Relaxed structures: In0.25Al0.625Ga0.125As0.25P0.75/In0.3125Al0.6875As on In0.5625Al0.4375P(001)

Each layer is strained to the substrate's lattice, and an alloy is one quasirandom cell.

Bulk In0.3125Al0.6875As, strained in its (001) plane (11 Al, 16 As and 5 In atoms), relaxed in r2SCAN+rVV10:
32
Lattice="8.0624 0 0 0 8.0624 0 0 0 11.7703" pbc="T T T"
In 0.01 4.066 0.739
Al 4.024 4.065 0.735
In 0.013 8.025 0.735
In 4.022 8.03 0.731
As 5.949 4.143 2.225
As 2.114 4.032 2.298
As 6.049 7.958 2.319
As 2.018 0.003 2.391
Al 2.03 2.036 3.758
In 6.034 2.041 3.755
Al 2.03 6.03 3.752
Al 6.034 6.027 3.752
As 4.044 6.044 5.174
As 8.051 6.031 5.155
As 0.096 2.025 5.265
As 3.934 2.018 5.284
Al 4.035 4.062 6.62
Al 8.057 4.059 6.621
Al 4.035 8.032 6.62
Al 8.057 8.029 6.62
As 6.043 4.03 8.046
As 2.017 4.141 7.979
As 2.026 7.954 7.999
As 6.032 0 8.066
In 2.038 2.029 9.486
Al 6.024 2.029 9.491
Al 2.034 6.034 9.488
Al 6.027 6.033 9.485
As 0.01 6.045 10.831
As 7.965 2.014 10.943
As 4.018 5.948 10.924
As 4.128 2.113 11.036

A superlattice of the two layers (30 Al, 30 As, 3 Ga, 15 In and 18 P atoms), relaxed in r2SCAN:
96
Lattice="8.0624 0 0 0 8.0624 0 0 0 34.2129" pbc="T T T"
In 4.053 8.034 0.743
Al 8.043 8.053 0.736
Al 0.021 4.044 0.753
In 4.01 4.065 0.774
P 6.157 4.036 2.134
P 6.145 0 2.183
P 1.905 4.06 2.189
As 1.925 8.043 2.232
Al 6.056 2.049 3.45
Ga 2.01 2.089 3.513
Al 6.093 6.019 3.459
Al 1.974 5.982 3.569
P 4.067 5.932 4.732
P 4.049 2.136 4.76
As 8.045 2.04 4.9
P 8.025 6.022 4.863
In 4.066 8.052 6.139
Ga 4.066 4.053 6.198
Al 8.04 8.002 6.172
Al 8.043 4.092 6.252
P 2.016 4.136 7.498
P 6.062 4.039 7.59
As 1.92 7.953 7.589
As 6.156 8.06 7.69
In 1.953 2.076 8.98
Al 6.095 2.089 8.981
Al 1.975 5.977 8.992
Al 6.087 5.976 8.985
P 4.037 6.014 10.171
P 4.132 2.04 10.255
P 8.051 6.006 10.396
P 7.945 2.044 10.481
In 4.091 8.034 11.677
Al 7.993 8.045 11.736
Al 8.033 4.04 11.79
In 4.055 4.054 11.752
P 1.93 4.036 13.137
As 1.946 8.056 13.142
P 6.131 4.052 13.206
P 6.115 8.037 13.207
Al 6.017 2.027 14.462
Ga 2.039 2.072 14.469
Al 2.001 5.989 14.484
Al 6.061 6.031 14.522
As 8.06 2.02 15.802
P 4.026 2.115 15.808
P 4.009 5.943 15.788
P 0.022 6.035 15.772
Al 4.007 4.044 17.236
In 3.994 8.051 17.234
In 0.044 8.007 17.329
In 0.024 4.08 17.354
As 5.917 4.128 18.753
As 6.023 7.966 18.831
As 2.144 4.032 18.861
As 2.047 8.062 18.961
Al 2.037 2.037 20.307
In 6.027 2.035 20.286
Al 2.047 6.025 20.304
Al 6.014 6.028 20.261
As 4.054 6.044 21.715
As 8.039 6.031 21.664
As 0.09 2.023 21.789
As 3.939 2.017 21.823
Al 4.039 4.06 23.147
Al 8.051 4.061 23.136
Al 4.037 8.032 23.146
Al 8.052 8.026 23.136
As 2.016 4.142 24.489
As 2.024 7.953 24.508
As 6.031 0.001 24.582
As 6.042 4.03 24.565
In 2.043 2.028 25.993
Al 6.018 2.029 26.001
Al 2.037 6.035 25.992
Al 6.019 6.034 25.992
As 0.008 6.047 27.312
As 7.964 2.012 27.431
As 4.016 5.952 27.437
As 4.128 2.113 27.556
In 0.011 4.069 28.978
Al 4.024 4.07 29.018
In 0.007 8.021 28.98
In 4.026 8.028 29.024
As 5.972 4.159 30.48
As 1.99 0.004 30.646
As 2.089 4.037 30.554
As 6.073 7.951 30.595
Al 1.985 2.037 32.002
In 6.079 2.056 31.998
Al 1.988 6.034 32.002
Al 6.082 6.021 32.031
As 4.031 6.038 33.323
As 3.933 2.028 33.42
As 0.009 6.03 33.498
As 0.098 2.032 33.57
